Relaxed structures: P63/mmc Re(0001) on Pnna BiNbO4(010)

4 cells of Re(0001) on 1 of BiNbO4(010), with [1-100] along [001]; the film is strained by +4.5% and +3.2% in the plane and −2.5% along its normal. The learned potential PET-MAD placed the film on the substrate, for up to three pairs of terminations. DFT then relaxed up to 6 Å on each side of the interface, with the rest of the substrate held and the rest of the film rigid, and the same atoms of each slab alone.

The interface (Bi8Nb8O32Re24), relaxed in r2SCAN+rVV10:
72
Lattice="4.9798 0 0 0 5.6805 0 0 0 48" pbc="T T F"
Bi 3.579 4.158 6.666
O 4.368 2.336 7.242
O 0.292 5.044 7.386
O 2.464 0.698 8.444
O 2.586 3.715 8.461
Nb 3.707 1.892 9.01
Nb 1.115 4.854 9.125
O 4.965 0.695 9.794
O 0.068 3.488 9.765
O 2.889 2.359 10.781
O 2.036 5.189 10.881
Bi 1.369 1.42 11.975
Bi 3.611 4.26 11.975
O 2.907 0.469 13.129
O 2.073 3.31 13.129
O 0.025 2.041 14.223
O 4.955 4.881 14.223
Nb 3.735 0.859 14.893
Nb 1.245 3.699 14.893
O 2.465 2.041 15.563
O 2.515 4.881 15.563
O 4.563 0.469 16.657
O 0.417 3.31 16.657
Bi 1.121 1.42 17.811
Bi 3.859 4.26 17.811
O 4.563 2.371 18.965
O 0.417 5.211 18.965
O 2.465 0.799 20.059
O 2.515 3.639 20.059
Nb 3.735 1.981 20.729
Nb 1.245 4.821 20.729
O 0.025 0.799 21.399
O 4.955 3.639 21.399
O 2.907 2.371 22.493
O 2.073 5.211 22.493
Bi 1.369 1.42 23.647
Bi 3.611 4.26 23.647
O 3.033 0.573 24.707
O 2.013 3.353 24.753
O 4.777 2.451 25.868
O 0.249 5.256 25.955
Nb 3.947 0.855 26.424
Nb 1.302 3.59 26.689
O 2.701 4.854 26.985
O 2.252 1.91 27.117
O 4.505 0.951 28.353
O 0.566 3.817 28.421
Bi 1.579 0.415 28.621
Re 4.93 3.815 30.715
Re 4.731 1.011 30.787
Re 2.365 2.439 30.859
Re 2.403 5.168 30.951
Re 0.687 2.404 32.843
Re 3.224 0.991 32.894
Re 3.241 3.795 32.894
Re 0.663 5.224 32.859
Re 4.859 0.959 35.148
Re 2.344 2.378 35.141
Re 2.342 5.221 35.138
Re 4.86 3.798 35.153
Re 3.198 0.96 37.228
Re 0.708 2.38 37.228
Re 3.198 3.8 37.228
Re 0.708 5.22 37.228
Re 4.85 0.963 39.451
Re 2.36 2.383 39.451
Re 4.85 3.804 39.451
Re 2.36 5.224 39.451
Re 3.195 0.966 41.475
Re 0.706 2.386 41.475
Re 3.195 3.806 41.475
Re 0.706 5.226 41.475

The strained slab of P63/mmc Re(0001) alone (Re24), relaxed in r2SCAN+rVV10:
24
Lattice="4.9798 0 0 0 5.6805 0 0 0 24" pbc="T T F"
Re 4.758 0.843 6.687
Re 2.268 2.263 6.687
Re 4.758 3.683 6.687
Re 2.268 5.103 6.687
Re 3.107 0.843 8.706
Re 0.618 2.263 8.706
Re 3.107 3.683 8.706
Re 0.618 5.103 8.706
Re 4.747 0.842 10.981
Re 2.257 2.262 10.981
Re 4.747 3.683 10.981
Re 2.257 5.103 10.981
Re 3.098 0.842 13.063
Re 0.608 2.262 13.063
Re 3.098 3.683 13.063
Re 0.608 5.103 13.063
Re 4.75 0.846 15.286
Re 2.26 2.266 15.286
Re 4.75 3.686 15.286
Re 2.26 5.106 15.286
Re 3.096 0.848 17.31
Re 0.606 2.268 17.31
Re 3.096 3.688 17.31
Re 0.606 5.108 17.31
